Relaxed structures from a DFT study of the reaction SiMe3(NMe2) → SiMe3* + NMe2* (dissociative adsorption) on bare TiN(100)

They can include metastable forms and reference structures, such as a clean host or a free molecule. Learned potentials proposed many of the starting structures, and made any amorphous part.

A slab (C5H15N53SiTi52), relaxed in r2SCAN+rVV10 with the first 52 atoms held:
126
Lattice="10.77 0 0 0 10.77 0 0 0 25" pbc="T T F"
N 0 0 6
Ti 2.071 0.414 6
N 4.142 0.828 6
Ti 6.213 1.243 6
N 8.285 1.657 6
Ti 10.356 2.071 6
N 1.657 2.485 6
Ti 3.728 2.9 6
N 5.799 3.314 6
Ti 7.87 3.728 6
N 9.941 4.142 6
Ti 1.243 4.557 6
N 3.314 4.971 6
Ti 5.385 5.385 6
N 7.456 5.799 6
Ti 9.527 6.213 6
N 0.828 6.628 6
Ti 2.9 7.042 6
N 4.971 7.456 6
Ti 7.042 7.87 6
N 9.113 8.285 6
Ti 0.414 8.699 6
N 2.485 9.113 6
Ti 4.557 9.527 6
N 6.628 9.941 6
Ti 8.699 10.356 6
Ti 0 0 8.112
N 2.071 0.414 8.112
Ti 4.142 0.828 8.112
N 6.213 1.243 8.112
Ti 8.285 1.657 8.112
N 10.356 2.071 8.112
Ti 1.657 2.485 8.112
N 3.728 2.9 8.112
Ti 5.799 3.314 8.112
N 7.87 3.728 8.112
Ti 9.941 4.142 8.112
N 1.243 4.557 8.112
Ti 3.314 4.971 8.112
N 5.385 5.385 8.112
Ti 7.456 5.799 8.112
N 9.527 6.213 8.112
Ti 0.828 6.628 8.112
N 2.9 7.042 8.112
Ti 4.971 7.456 8.112
N 7.042 7.87 8.112
Ti 9.113 8.285 8.112
N 0.414 8.699 8.112
Ti 2.485 9.113 8.112
N 4.557 9.527 8.112
Ti 6.628 9.941 8.112
N 8.699 10.356 8.112
N -0.001 0.001 10.24
Ti 2.071 0.418 10.225
N 4.142 0.832 10.236
Ti 6.21 1.261 10.232
N 8.283 1.659 10.236
Ti 10.351 2.073 10.224
N 1.66 2.488 10.241
Ti 3.744 2.908 10.245
Ti 7.852 3.73 10.244
N 9.939 4.142 10.242
Ti 1.251 4.558 10.228
N 3.316 4.97 10.237
Ti 5.389 5.366 10.248
N 7.455 5.796 10.239
Ti 9.522 6.211 10.231
N 0.828 6.627 10.241
Ti 2.902 7.037 10.227
N 4.972 7.454 10.236
Ti 7.043 7.86 10.226
N 9.113 8.284 10.24
Ti 0.414 8.699 10.225
N 2.485 9.113 10.24
Ti 4.555 9.532 10.225
N 6.626 9.943 10.239
Ti 8.698 10.356 10.226
N 5.799 3.313 10.257
Ti 0.001 0.001 12.235
Ti 4.135 0.823 12.231
Ti 8.293 1.653 12.231
Ti 1.65 2.484 12.232
Ti 9.948 4.144 12.232
Ti 3.312 4.978 12.245
Ti 7.455 5.805 12.249
Ti 0.826 6.628 12.236
Ti 4.967 7.467 12.222
Ti 9.115 8.288 12.235
Ti 2.483 9.114 12.234
Ti 6.628 9.937 12.227
Ti 5.803 3.301 12.341
N 2.068 0.415 12.396
N 6.216 1.228 12.363
N 10.357 2.072 12.396
N 3.719 2.896 12.387
N 7.881 3.727 12.384
N 1.24 4.558 12.396
N 5.383 5.392 12.392
N 9.531 6.217 12.396
N 2.898 7.048 12.39
N 7.04 7.876 12.388
N 0.414 8.7 12.393
N 4.556 9.528 12.397
N 8.7 10.355 12.396
H 3.331 4.424 14.647
H 7.732 5.241 14.623
H 5.063 1.065 14.689
H 7.327 1.49 14.679
H 6.621 6.626 14.708
N 5.873 3.001 14.849
H 3.855 6.116 14.764
H 3.857 2.344 14.948
H 7.99 3.119 14.936
C 4.854 2.002 15.222
C 7.187 2.438 15.213
C 6.975 5.741 15.242
C 3.857 5.152 15.278
Si 5.588 4.561 15.684
H 7.501 6.089 16.135
H 3.252 5.261 16.182
H 4.879 1.773 16.296
H 7.253 2.215 16.286
C 5.664 4.289 17.54
H 4.907 3.588 17.897
H 6.641 3.939 17.877
H 5.477 5.246 18.037

A slab (C5H15N53SiTi52), relaxed in r2SCAN+rVV10 with the first 52 atoms held:
126
Lattice="10.77 0 0 0 10.77 0 0 0 25" pbc="T T F"
N 0 0 6
Ti 2.071 0.414 6
N 4.142 0.828 6
Ti 6.213 1.243 6
N 8.285 1.657 6
Ti 10.356 2.071 6
N 1.657 2.485 6
Ti 3.728 2.9 6
N 5.799 3.314 6
Ti 7.87 3.728 6
N 9.941 4.142 6
Ti 1.243 4.557 6
N 3.314 4.971 6
Ti 5.385 5.385 6
N 7.456 5.799 6
Ti 9.527 6.213 6
N 0.828 6.628 6
Ti 2.9 7.042 6
N 4.971 7.456 6
Ti 7.042 7.87 6
N 9.113 8.285 6
Ti 0.414 8.699 6
N 2.485 9.113 6
Ti 4.557 9.527 6
N 6.628 9.941 6
Ti 8.699 10.356 6
Ti 0 0 8.112
N 2.071 0.414 8.112
Ti 4.142 0.828 8.112
N 6.213 1.243 8.112
Ti 8.285 1.657 8.112
N 10.356 2.071 8.112
Ti 1.657 2.485 8.112
N 3.728 2.9 8.112
Ti 5.799 3.314 8.112
N 7.87 3.728 8.112
Ti 9.941 4.142 8.112
N 1.243 4.557 8.112
Ti 3.314 4.971 8.112
N 5.385 5.385 8.112
Ti 7.456 5.799 8.112
N 9.527 6.213 8.112
Ti 0.828 6.628 8.112
N 2.9 7.042 8.112
Ti 4.971 7.456 8.112
N 7.042 7.87 8.112
Ti 9.113 8.285 8.112
N 0.414 8.699 8.112
Ti 2.485 9.113 8.112
N 4.557 9.527 8.112
Ti 6.628 9.941 8.112
N 8.699 10.356 8.112
N 0 0.003 10.239
Ti 2.063 0.43 10.244
N 4.139 0.828 10.236
Ti 6.208 1.242 10.225
N 8.287 1.658 10.236
Ti 10.375 2.075 10.247
Ti 3.71 2.896 10.232
N 5.798 3.313 10.239
Ti 7.88 3.729 10.225
N 9.945 4.141 10.239
Ti 1.241 4.538 10.244
N 3.312 4.969 10.236
Ti 5.384 5.384 10.226
N 7.457 5.799 10.24
Ti 9.53 6.21 10.23
N 0.828 6.626 10.242
Ti 2.898 7.038 10.224
N 4.97 7.456 10.24
Ti 7.042 7.871 10.226
N 9.114 8.284 10.241
Ti 0.413 8.707 10.228
N 2.483 9.116 10.241
Ti 4.553 9.527 10.226
N 6.628 9.942 10.24
Ti 8.703 10.358 10.228
N 1.658 2.485 10.257
Ti 4.149 0.821 12.231
Ti 8.273 1.653 12.222
Ti 5.804 3.316 12.226
Ti 9.936 4.142 12.247
Ti 3.316 4.981 12.231
Ti 7.454 5.8 12.235
Ti 0.826 6.634 12.232
Ti 4.971 7.457 12.235
Ti 9.111 8.282 12.236
Ti 2.487 9.106 12.231
Ti 6.627 9.94 12.234
Ti 10.763 10.768 12.247
Ti 1.669 2.49 12.342
N 2.076 0.405 12.386
N 6.213 1.243 12.397
N 10.349 2.069 12.39
N 3.743 2.903 12.361
N 7.865 3.727 12.388
N 1.243 4.567 12.385
N 5.386 5.386 12.396
N 9.524 6.217 12.396
N 2.899 7.043 12.396
N 7.041 7.87 12.393
N 0.413 8.696 12.396
N 4.556 9.525 12.396
N 8.692 10.355 12.39
H 3.923 1.779 14.675
H 9.142 3.231 14.661
H 3.466 4.035 14.676
H 10.457 4.423 14.718
H 0.602 10.757 14.653
H 9.672 0.489 14.756
N 1.976 2.558 14.843
H 2.666 0.552 14.945
H 1.827 4.673 14.927
C 2.994 1.556 15.213
C 2.518 3.881 15.207
C 10.632 0.504 15.278
C 9.976 3.599 15.265
Si 0.426 2.243 15.69
H 9.55 4.043 16.169
H 10.523 10.665 16.179
H 3.227 1.588 16.286
H 2.738 3.95 16.281
C 0.717 2.317 17.542
H 1.443 1.577 17.887
H 1.047 3.302 17.878
H 10.543 2.102 18.051

A slab (C5H15N53SiTi52), relaxed in r2SCAN+rVV10 with the first 52 atoms held:
126
Lattice="10.77 0 0 0 10.77 0 0 0 25" pbc="T T F"
N 0 0 6
Ti 2.071 0.414 6
N 4.142 0.828 6
Ti 6.213 1.243 6
N 8.285 1.657 6
Ti 10.356 2.071 6
N 1.657 2.485 6
Ti 3.728 2.9 6
N 5.799 3.314 6
Ti 7.87 3.728 6
N 9.941 4.142 6
Ti 1.243 4.557 6
N 3.314 4.971 6
Ti 5.385 5.385 6
N 7.456 5.799 6
Ti 9.527 6.213 6
N 0.828 6.628 6
Ti 2.9 7.042 6
N 4.971 7.456 6
Ti 7.042 7.87 6
N 9.113 8.285 6
Ti 0.414 8.699 6
N 2.485 9.113 6
Ti 4.557 9.527 6
N 6.628 9.941 6
Ti 8.699 10.356 6
Ti 0 0 8.112
N 2.071 0.414 8.112
Ti 4.142 0.828 8.112
N 6.213 1.243 8.112
Ti 8.285 1.657 8.112
N 10.356 2.071 8.112
Ti 1.657 2.485 8.112
N 3.728 2.9 8.112
Ti 5.799 3.314 8.112
N 7.87 3.728 8.112
Ti 9.941 4.142 8.112
N 1.243 4.557 8.112
Ti 3.314 4.971 8.112
N 5.385 5.385 8.112
Ti 7.456 5.799 8.112
N 9.527 6.213 8.112
Ti 0.828 6.628 8.112
N 2.9 7.042 8.112
Ti 4.971 7.456 8.112
N 7.042 7.87 8.112
Ti 9.113 8.285 8.112
N 0.414 8.699 8.112
Ti 2.485 9.113 8.112
N 4.557 9.527 8.112
Ti 6.628 9.941 8.112
N 8.699 10.356 8.112
N 0 0.001 10.24
Ti 2.071 0.418 10.225
N 4.142 0.831 10.236
Ti 6.21 1.261 10.232
N 8.283 1.659 10.236
Ti 10.351 2.072 10.225
N 1.66 2.488 10.241
Ti 3.745 2.907 10.244
Ti 7.852 3.73 10.244
N 9.939 4.142 10.242
Ti 1.251 4.558 10.228
N 3.317 4.971 10.239
Ti 5.389 5.366 10.247
N 7.455 5.796 10.238
Ti 9.523 6.21 10.23
N 0.828 6.627 10.241
Ti 2.902 7.038 10.227
N 4.972 7.453 10.236
Ti 7.043 7.861 10.226
N 9.113 8.284 10.24
Ti 0.415 8.699 10.226
N 2.486 9.113 10.24
Ti 4.556 9.532 10.225
N 6.627 9.943 10.239
Ti 8.698 10.356 10.227
N 5.799 3.313 10.257
Ti 0.001 0 12.235
Ti 4.136 0.821 12.231
Ti 8.294 1.654 12.231
Ti 1.651 2.484 12.232
Ti 9.948 4.145 12.232
Ti 3.312 4.978 12.246
Ti 7.456 5.805 12.248
Ti 0.826 6.629 12.236
Ti 4.967 7.467 12.222
Ti 9.115 8.287 12.235
Ti 2.484 9.114 12.234
Ti 6.629 9.937 12.227
Ti 5.803 3.301 12.34
N 2.069 0.414 12.396
N 6.217 1.228 12.362
N 10.357 2.072 12.396
N 3.719 2.895 12.386
N 7.881 3.728 12.386
N 1.24 4.558 12.396
N 5.383 5.392 12.392
N 9.531 6.216 12.397
N 2.899 7.049 12.39
N 7.04 7.875 12.388
N 0.413 8.7 12.393
N 4.556 9.528 12.397
N 8.7 10.354 12.396
H 3.327 4.403 14.635
H 5.068 1.055 14.687
H 7.332 1.491 14.671
H 7.742 5.251 14.683
H 6.583 6.598 14.661
N 5.87 2.995 14.849
H 3.824 6.101 14.792
H 3.856 2.329 14.945
H 7.986 3.122 14.94
C 4.854 1.991 15.219
C 7.186 2.435 15.212
C 6.945 5.751 15.249
C 3.838 5.126 15.285
Si 5.575 4.55 15.69
H 7.421 6.158 16.146
H 3.225 5.204 16.187
H 4.879 1.762 16.293
H 7.251 2.205 16.284
C 5.657 4.27 17.544
H 4.923 3.543 17.896
H 6.645 3.948 17.878
H 5.44 5.216 18.049

A slab (C5H15N53SiTi52), relaxed in r2SCAN+rVV10 with the first 52 atoms held:
126
Lattice="10.77 0 0 0 10.77 0 0 0 25" pbc="T T F"
N 0 0 6
Ti 2.071 0.414 6
N 4.142 0.828 6
Ti 6.214 1.243 6
N 8.285 1.657 6
Ti 10.356 2.071 6
N 1.657 2.485 6
Ti 3.728 2.9 6
N 5.799 3.314 6
Ti 7.87 3.728 6
N 9.942 4.142 6
Ti 1.243 4.557 6
N 3.314 4.971 6
Ti 5.385 5.385 6
N 7.456 5.799 6
Ti 9.527 6.214 6
N 0.828 6.628 6
Ti 2.9 7.042 6
N 4.971 7.456 6
Ti 7.042 7.87 6
N 9.113 8.285 6
Ti 0.414 8.699 6
N 2.485 9.113 6
Ti 4.557 9.527 6
N 6.628 9.942 6
Ti 8.699 10.356 6
Ti 0 0 8.112
N 2.071 0.414 8.112
Ti 4.142 0.828 8.112
N 6.214 1.243 8.112
Ti 8.285 1.657 8.112
N 10.356 2.071 8.112
Ti 1.657 2.485 8.112
N 3.728 2.9 8.112
Ti 5.799 3.314 8.112
N 7.87 3.728 8.112
Ti 9.942 4.142 8.112
N 1.243 4.557 8.112
Ti 3.314 4.971 8.112
N 5.385 5.385 8.112
Ti 7.456 5.799 8.112
N 9.527 6.214 8.112
Ti 0.828 6.628 8.112
N 2.9 7.042 8.112
Ti 4.971 7.456 8.112
N 7.042 7.87 8.112
Ti 9.113 8.285 8.112
N 0.414 8.699 8.112
Ti 2.485 9.113 8.112
N 4.557 9.527 8.112
Ti 6.628 9.942 8.112
N 8.699 10.356 8.112
N 0 0.001 10.24
Ti 2.071 0.419 10.225
N 4.141 0.832 10.236
Ti 6.21 1.26 10.232
N 8.283 1.659 10.236
Ti 10.351 2.072 10.225
N 1.659 2.488 10.241
Ti 3.743 2.907 10.244
Ti 7.852 3.731 10.244
N 9.94 4.142 10.242
Ti 1.253 4.559 10.228
N 3.318 4.97 10.238
Ti 5.389 5.366 10.248
N 7.455 5.796 10.239
Ti 9.523 6.211 10.23
N 0.828 6.627 10.241
Ti 2.901 7.037 10.228
N 4.972 7.453 10.236
Ti 7.043 7.861 10.225
N 9.113 8.284 10.24
Ti 0.415 8.698 10.225
N 2.486 9.114 10.24
Ti 4.556 9.532 10.224
N 6.627 9.942 10.239
Ti 8.698 10.357 10.226
N 5.799 3.313 10.256
Ti 0.001 -0.001 12.235
Ti 4.136 0.822 12.23
Ti 8.293 1.655 12.23
Ti 1.65 2.483 12.231
Ti 9.948 4.145 12.232
Ti 3.312 4.977 12.248
Ti 7.455 5.805 12.247
Ti 0.826 6.629 12.235
Ti 4.969 7.468 12.222
Ti 9.115 8.286 12.235
Ti 2.484 9.114 12.234
Ti 6.63 9.937 12.226
Ti 5.801 3.301 12.34
N 2.069 0.415 12.396
N 6.217 1.228 12.362
N 10.357 2.072 12.396
N 3.719 2.895 12.385
N 7.881 3.727 12.385
N 1.24 4.558 12.396
N 5.383 5.392 12.391
N 9.531 6.216 12.396
N 2.899 7.049 12.389
N 7.04 7.875 12.388
N 0.414 8.7 12.393
N 4.556 9.527 12.396
N 8.7 10.355 12.396
H 3.295 4.376 14.647
H 5.079 1.051 14.68
H 7.337 1.505 14.681
H 7.698 5.265 14.653
H 3.81 6.075 14.723
H 6.562 6.629 14.723
N 5.862 2.997 14.847
H 3.855 2.313 14.94
H 7.978 3.142 14.941
C 4.856 1.983 15.215
C 7.183 2.452 15.215
C 3.816 5.123 15.26
C 6.924 5.751 15.263
Si 5.549 4.55 15.686
H 3.207 5.251 16.159
H 7.432 6.107 16.164
H 4.881 1.752 16.289
H 7.248 2.228 16.289
C 5.604 4.271 17.541
H 4.843 3.567 17.886
H 6.578 3.918 17.887
H 5.411 5.224 18.041

A slab (C5H15N53SiTi52), relaxed in r2SCAN+rVV10 with the first 52 atoms held:
126
Lattice="10.77 0 0 0 10.77 0 0 0 25" pbc="T T F"
N 0 0 6
Ti 2.071 0.414 6
N 4.142 0.828 6
Ti 6.213 1.243 6
N 8.285 1.657 6
Ti 10.356 2.071 6
N 1.657 2.485 6
Ti 3.728 2.9 6
N 5.799 3.314 6
Ti 7.87 3.728 6
N 9.941 4.142 6
Ti 1.243 4.557 6
N 3.314 4.971 6
Ti 5.385 5.385 6
N 7.456 5.799 6
Ti 9.527 6.213 6
N 0.828 6.628 6
Ti 2.9 7.042 6
N 4.971 7.456 6
Ti 7.042 7.87 6
N 9.113 8.285 6
Ti 0.414 8.699 6
N 2.485 9.113 6
Ti 4.557 9.527 6
N 6.628 9.941 6
Ti 8.699 10.356 6
Ti 0 0 8.112
N 2.071 0.414 8.112
Ti 4.142 0.828 8.112
N 6.213 1.243 8.112
Ti 8.285 1.657 8.112
N 10.356 2.071 8.112
Ti 1.657 2.485 8.112
N 3.728 2.9 8.112
Ti 5.799 3.314 8.112
N 7.87 3.728 8.112
Ti 9.941 4.142 8.112
N 1.243 4.557 8.112
Ti 3.314 4.971 8.112
N 5.385 5.385 8.112
Ti 7.456 5.799 8.112
N 9.527 6.213 8.112
Ti 0.828 6.628 8.112
N 2.9 7.042 8.112
Ti 4.971 7.456 8.112
N 7.042 7.87 8.112
Ti 9.113 8.285 8.112
N 0.414 8.699 8.112
Ti 2.485 9.113 8.112
N 4.557 9.527 8.112
Ti 6.628 9.941 8.112
N 8.699 10.356 8.112
N 0 0.001 10.232
Ti 2.068 0.419 10.214
N 4.141 0.831 10.235
Ti 6.209 1.274 10.204
N 8.284 1.659 10.233
Ti 10.351 2.071 10.217
N 1.664 2.488 10.236
Ti 3.761 2.922 10.242
Ti 7.831 3.729 10.244
N 9.938 4.14 10.238
Ti 1.259 4.557 10.234
N 3.32 4.974 10.248
Ti 5.385 5.379 10.241
N 7.45 5.794 10.248
Ti 9.512 6.207 10.232
N 0.828 6.627 10.239
Ti 2.921 7.034 10.239
N 4.973 7.451 10.233
Ti 7.03 7.848 10.236
N 9.11 8.281 10.236
Ti 0.415 8.701 10.212
N 2.485 9.113 10.231
Ti 4.557 9.518 10.224
N 6.628 9.946 10.23
Ti 8.702 10.355 10.214
N 5.797 3.321 10.281
Ti 0.001 0 12.227
Ti 4.127 0.796 12.23
Ti 8.313 1.645 12.23
Ti 1.646 2.463 12.224
Ti 9.971 4.131 12.227
Ti 0.807 6.64 12.232
Ti 9.114 8.302 12.228
Ti 2.459 9.12 12.22
Ti 6.647 9.958 12.209
N 6.226 1.203 12.307
Ti 3.223 4.953 12.263
Ti 7.548 5.805 12.262
Ti 4.955 7.572 12.256
N 2.064 0.412 12.387
N 10.36 2.066 12.389
N 3.724 2.894 12.365
N 7.878 3.723 12.366
N 1.24 4.551 12.404
N 9.531 6.215 12.403
N 2.882 7.049 12.375
N 7.053 7.88 12.375
N 0.41 8.703 12.385
N 4.549 9.543 12.372
N 8.706 10.354 12.381
Ti 5.818 3.18 12.495
N 5.375 5.427 12.686
Si 5.309 5.763 14.414
N 5.894 2.804 14.515
H 3.342 4.169 14.646
H 7.733 5.036 14.647
H 5.062 0.864 14.743
H 3.884 2.205 14.748
H 7.982 3.016 14.743
H 3.957 7.995 14.668
H 5.709 8.342 14.669
H 7.401 1.328 14.75
C 4.947 7.593 14.892
C 4.889 1.923 15.059
C 7.16 2.375 15.06
C 3.808 4.968 15.232
C 6.999 5.6 15.232
H 7.415 6.587 15.447
H 3.049 5.722 15.452
H 4.972 7.464 15.982
H 4.906 1.899 16.161
H 7.154 2.354 16.162
H 4.101 4.492 16.172
H 6.911 5.053 16.173

A slab (C5H15N53SiTi52), relaxed in r2SCAN+rVV10 with the first 52 atoms held:
126
Lattice="10.77 0 0 0 10.77 0 0 0 25" pbc="T T F"
N 0 0 6
Ti 2.071 0.414 6
N 4.142 0.828 6
Ti 6.213 1.243 6
N 8.285 1.657 6
Ti 10.356 2.071 6
N 1.657 2.485 6
Ti 3.728 2.9 6
N 5.799 3.314 6
Ti 7.87 3.728 6
N 9.941 4.142 6
Ti 1.243 4.557 6
N 3.314 4.971 6
Ti 5.385 5.385 6
N 7.456 5.799 6
Ti 9.527 6.213 6
N 0.828 6.628 6
Ti 2.9 7.042 6
N 4.971 7.456 6
Ti 7.042 7.87 6
N 9.113 8.285 6
Ti 0.414 8.699 6
N 2.485 9.113 6
Ti 4.557 9.527 6
N 6.628 9.941 6
Ti 8.699 10.356 6
Ti 0 0 8.112
N 2.071 0.414 8.112
Ti 4.142 0.828 8.112
N 6.213 1.243 8.112
Ti 8.285 1.657 8.112
N 10.356 2.071 8.112
Ti 1.657 2.485 8.112
N 3.728 2.9 8.112
Ti 5.799 3.314 8.112
N 7.87 3.728 8.112
Ti 9.941 4.142 8.112
N 1.243 4.557 8.112
Ti 3.314 4.971 8.112
N 5.385 5.385 8.112
Ti 7.456 5.799 8.112
N 9.527 6.213 8.112
Ti 0.828 6.628 8.112
N 2.9 7.042 8.112
Ti 4.971 7.456 8.112
N 7.042 7.87 8.112
Ti 9.113 8.285 8.112
N 0.414 8.699 8.112
Ti 2.485 9.113 8.112
N 4.557 9.527 8.112
Ti 6.628 9.941 8.112
N 8.699 10.356 8.112
N 10.768 0.003 10.241
Ti 2.063 0.416 10.226
N 4.146 0.831 10.243
Ti 6.242 1.253 10.225
Ti 10.324 2.087 10.228
N 1.648 2.485 10.25
Ti 3.727 2.898 10.226
N 5.805 3.316 10.243
Ti 7.896 3.705 10.237
N 9.942 4.142 10.25
Ti 1.218 4.555 10.236
N 3.313 4.968 10.242
Ti 5.397 5.385 10.229
Ti 9.534 6.179 10.23
N 0.827 6.623 10.245
Ti 2.893 7.038 10.234
N 4.971 7.455 10.241
Ti 7.046 7.869 10.229
N 9.114 8.286 10.242
Ti 0.415 8.687 10.233
N 2.483 9.112 10.241
Ti 4.554 9.528 10.228
N 6.628 9.943 10.238
Ti 8.695 10.396 10.217
N 8.285 1.66 10.265
N 7.462 5.791 10.252
Ti 4.13 0.826 12.232
Ti 1.666 2.485 12.243
Ti 5.797 3.312 12.235
Ti 3.32 4.968 12.234
Ti 4.971 7.455 12.238
Ti 9.113 8.282 12.222
Ti 2.484 9.112 12.238
Ti 6.625 9.939 12.227
Ti 10.769 10.768 12.233
N 6.197 1.238 12.347
Ti 7.451 5.811 12.255
N 9.52 6.236 12.324
Ti 0.831 6.631 12.269
N 8.701 10.341 12.332
N 2.071 0.413 12.39
N 10.365 2.063 12.372
N 3.729 2.897 12.393
N 7.857 3.726 12.367
Ti 9.949 4.136 12.408
N 1.263 4.552 12.357
N 5.385 5.384 12.391
N 2.904 7.042 12.388
N 7.042 7.875 12.39
N 0.41 8.704 12.384
N 4.556 9.528 12.389
Ti 8.284 1.653 12.581
N 8.224 1.476 14.521
H 0.281 7.171 14.538
H 10.091 0.559 14.797
H 6.553 2.702 14.83
H 8.035 6.481 14.774
Si 9.983 4.867 14.945
H 1.505 5.944 14.967
C 9.079 0.553 15.225
C 0.483 6.286 15.163
H 8.708 10.282 15.187
C 7.082 1.867 15.306
H 6.349 1.05 15.435
H 7.503 4.89 15.356
C 8.302 5.635 15.424
H 0.592 3.178 16.198
H 0.477 6.674 16.188
H 9.185 0.825 16.283
H 7.378 2.205 16.309
C 10.413 3.695 16.371
H 8.294 6.026 16.448
H 9.643 2.932 16.488
H 10.497 4.24 17.317

A slab (C5H15N53SiTi52), relaxed in r2SCAN+rVV10 with the first 52 atoms held:
126
Lattice="10.77 0 0 0 10.77 0 0 0 25" pbc="T T F"
N 0 0 6
Ti 2.071 0.414 6
N 4.142 0.828 6
Ti 6.213 1.243 6
N 8.285 1.657 6
Ti 10.356 2.071 6
N 1.657 2.485 6
Ti 3.728 2.9 6
N 5.799 3.314 6
Ti 7.87 3.728 6
N 9.941 4.142 6
Ti 1.243 4.557 6
N 3.314 4.971 6
Ti 5.385 5.385 6
N 7.456 5.799 6
Ti 9.527 6.213 6
N 0.828 6.628 6
Ti 2.9 7.042 6
N 4.971 7.456 6
Ti 7.042 7.87 6
N 9.113 8.285 6
Ti 0.414 8.699 6
N 2.485 9.113 6
Ti 4.557 9.527 6
N 6.628 9.941 6
Ti 8.699 10.356 6
Ti 0 0 8.112
N 2.071 0.414 8.112
Ti 4.142 0.828 8.112
N 6.213 1.243 8.112
Ti 8.285 1.657 8.112
N 10.356 2.071 8.112
Ti 1.657 2.485 8.112
N 3.728 2.9 8.112
Ti 5.799 3.314 8.112
N 7.87 3.728 8.112
Ti 9.941 4.142 8.112
N 1.243 4.557 8.112
Ti 3.314 4.971 8.112
N 5.385 5.385 8.112
Ti 7.456 5.799 8.112
N 9.527 6.213 8.112
Ti 0.828 6.628 8.112
N 2.9 7.042 8.112
Ti 4.971 7.456 8.112
N 7.042 7.87 8.112
Ti 9.113 8.285 8.112
N 0.414 8.699 8.112
Ti 2.485 9.113 8.112
N 4.557 9.527 8.112
Ti 6.628 9.941 8.112
N 8.699 10.356 8.112
Ti 2.067 0.41 10.225
N 4.142 0.829 10.239
Ti 6.22 1.246 10.232
N 8.287 1.661 10.245
Ti 10.347 2.102 10.231
N 1.652 2.492 10.249
Ti 3.719 2.9 10.222
N 5.802 3.317 10.239
Ti 7.898 3.734 10.235
N 9.941 4.143 10.249
Ti 1.218 4.582 10.228
N 3.31 4.969 10.241
Ti 5.389 5.388 10.232
Ti 9.558 6.195 10.236
Ti 2.871 7.032 10.224
N 4.968 7.454 10.243
Ti 7.052 7.866 10.23
N 9.116 8.281 10.243
Ti 0.417 8.661 10.221
N 2.485 9.111 10.238
Ti 4.56 9.526 10.228
N 6.631 9.941 10.241
Ti 8.7 10.367 10.231
N -0.001 10.769 10.244
N 7.466 5.8 10.252
N 0.828 6.626 10.265
Ti -0.001 0.008 12.228
Ti 4.141 0.829 12.234
Ti 1.661 2.476 12.242
Ti 5.79 3.315 12.227
Ti 3.317 4.974 12.234
Ti 4.982 7.459 12.234
Ti 9.115 8.289 12.234
Ti 2.486 9.116 12.228
Ti 6.63 9.94 12.238
Ti 8.281 1.654 12.268
N 7.844 3.726 12.324
Ti 7.446 5.798 12.258
N 2.918 7.046 12.336
N 0.413 8.714 12.343
N 2.071 0.412 12.391
N 6.205 1.242 12.382
N 10.367 2.055 12.357
N 3.727 2.898 12.386
Ti 9.953 4.139 12.405
N 1.255 4.552 12.372
N 5.383 5.386 12.391
N 9.524 6.226 12.366
N 7.043 7.874 12.392
N 4.556 9.526 12.389
N 8.702 10.354 12.387
Ti 0.832 6.63 12.581
H 7.569 1.956 14.541
N 0.967 6.761 14.521
H 7.051 5.022 14.754
H 2.534 5.392 14.803
H 9.962 7.833 14.825
Si 9.284 3.832 14.941
H 9.171 1.305 14.984
C 8.46 2.117 15.17
C 2.146 6.328 15.229
H 2.962 7.072 15.193
H 8.319 6.119 15.342
C 0.165 7.668 15.301
C 7.933 5.097 15.408
H 0.638 8.659 15.425
H 8.096 1.981 16.195
H 0.592 3.21 16.217
H 1.933 6.126 16.286
H 10.737 7.269 16.306
C 10.523 3.894 16.372
H 7.561 4.955 16.429
H 0.166 4.897 16.481
H 10.042 3.621 17.318
